Relaxed structures from a DFT study of gaseous IrBr(CO); name: bromo(carbonyl)iridium

They can include metastable forms and fragments. An ion may have rearranged or come apart. Learned potentials proposed many of the starting structures.

The neutral form of IrBr(CO) (1 Br, 1 C, 1 Ir and 1 O atoms, triplet), relaxed in ωB97X-D3(BJ):
4
pbc="F F F"
Ir -0.509 0.145 0.324
Br -2.501 0.706 1.564
C 1.036 -0.292 -0.648
O 1.974 -0.558 -1.239

The cation of IrBr(CO) (1 Br, 1 C, 1 Ir and 1 O atoms, charge +1, doublet), relaxed in ωB97X-D3(BJ):
4
pbc="F F F"
Ir -0.875 -0.912 -0.236
Br 0.374 -1.399 1.576
C -0.022 0.672 -0.58
O 0.524 1.639 -0.76

The anion of IrBr(CO) (1 Br, 1 C, 1 Ir and 1 O atoms, charge -1, doublet), relaxed in ωB97X-D3(BJ):
4
pbc="F F F"
Ir -0.458 0.117 0.323
Br -2.432 0.608 1.719
C 0.978 -0.244 -0.691
O 1.912 -0.481 -1.351
